Relaxed point defects in BaAlBO4 (C2)

Each is one defect in a periodic cell, named by the atoms that it adds and removes. Nearby atoms may have rearranged, and its site needn't be the most stable one. Unless it was free, the lattice is the bulk crystal's, which may come from another functional.

One O vacancy (Al12B12Ba12O47), relaxed in r2SCAN:
83
Lattice="-9.8061 5.1317 0.1175 0.9218 7.6976 8.4673 -10.7279 12.8293 -8.3497" pbc="T T T"
O -13.799 14.342 -7.983
O -18.586 16.904 -7.796
Ba -10.478 12.636 -6.035
Ba -15.439 15.506 -6.01
O -12.762 15.82 -5.948
B -16.805 18.285 -5.14
O -15.572 13.093 -5.009
B -12.333 15.29 -4.715
O -11.076 14.828 -4.632
O -17.798 17.421 -4.617
O -15.623 18.45 -4.564
O -7.778 7.838 -3.928
O -12.468 9.818 -3.566
B -8.579 12.346 -3.454
O -9.92 12.339 -3.419
O -14.697 15.619 -3.35
B -13.385 15.338 -3.284
O -18.828 21.683 -3.349
B -13.501 10.561 -2.971
Ba -5.48 7.904 -2.36
O -7.807 12.428 -2.322
O -9.257 7.57 -2.1
Ba -10.162 14.708 -2.1
Ba -14.926 17.995 -2.084
Ba -10.241 10.105 -2.042
O -12.818 15.02 -2.034
O -13.153 11.133 -1.763
O -7.159 6.505 -0.675
Al -8.496 7.612 -0.488
Al -8.069 12.613 -0.531
O -2.096 4.05 -0.273
O -9.769 12.222 -0.259
Al -3.364 5.261 -0.249
O -7.85 9.213 -0.241
O -7.825 14.327 -0.249
Al -13.033 15.183 -0.242
Al -13.049 20.447 -0.159
O -4.991 4.611 0.015
O -4.865 9.483 0.003
O -6.675 11.777 0.115
O -14.654 19.768 0.147
Al -17.941 22.975 0.075
O -12.76 16.869 0.164
O -9.754 17.27 0.337
Al -6.584 5.281 0.41
Al -6.477 10.071 0.434
O -11.681 14.25 0.437
O -11.659 19.484 0.36
O -16.538 22.029 0.5
Al -1.746 2.608 0.643
O -9.858 7.228 0.582
Al -16.274 20.311 0.593
Al -11.379 17.793 0.723
O -2.831 6.544 0.773
Al -11.161 12.589 0.771
O -6.428 6.047 2.01
O -6.684 9.811 2.208
O -6.742 14.772 2.228
Ba -9.422 15.036 2.156
O -10.417 12.441 2.379
Ba -14.26 18.08 2.364
Ba -4.316 7.904 2.493
O -11.558 17.824 2.523
Ba -9.288 9.553 2.739
B -5.99 10.344 3.268
O -4.67 10.535 3.259
B -6.139 15.321 3.339
B -10.776 12.218 3.696
O -9.58 17.133 3.697
B -10.865 17.473 3.661
O -2.021 7.916 4.043
O -6.68 10.701 4.444
O -8.695 13.976 4.42
O -10.224 11.265 4.452
O -4.014 13.17 4.899
B -8.006 14.902 5.068
B -2.699 7.925 5.288
O -3.996 8.249 5.285
B -7.38 9.89 5.375
Ba -4.462 10.643 6.106
O -2.008 7.584 6.426
Ba -9.14 12.448 6.494
O -7.176 10.374 6.654
